Relaxed crystal structures

Nb3CAs (Cmcm), relaxed in r2SCAN:
{"group": "Cmcm", "cell": {"a": 3.364, "b": 10.765, "c": 8.198}, "sites": [["Nb", "8f", 0, 0.6301, 0.0549], ["Nb", "4c", 0, 0.9454, 0.25], ["As", "4c", 0, 0.2579, 0.25], ["C", "4a", 0, 0, 0]]}

URu3C (Pm-3m), relaxed in PBEsol:
{"group": "Pm-3m", "cell": {"a": 4.106}, "sites": [["Ru", "3c", 0, 0.5, 0.5], ["U", "1a", 0, 0, 0], ["C", "1b", 0.5, 0.5, 0.5]]}

UTc3C (Pm-3m), relaxed in PBEsol:
{"group": "Pm-3m", "cell": {"a": 4.121}, "sites": [["Tc", "3c", 0, 0.5, 0.5], ["U", "1a", 0, 0, 0], ["C", "1b", 0.5, 0.5, 0.5]]}

NpTc3C (Pm-3m), relaxed in r2SCAN:
{"group": "Pm-3m", "cell": {"a": 4.165}, "sites": [["Tc", "3c", 0, 0.5, 0.5], ["Np", "1a", 0, 0, 0], ["C", "1b", 0.5, 0.5, 0.5]]}

URe3C (Pm-3m), relaxed in r2SCAN:
{"group": "Pm-3m", "cell": {"a": 4.175}, "sites": [["Re", "3c", 0, 0.5, 0.5], ["U", "1a", 0, 0, 0], ["C", "1b", 0.5, 0.5, 0.5]]}
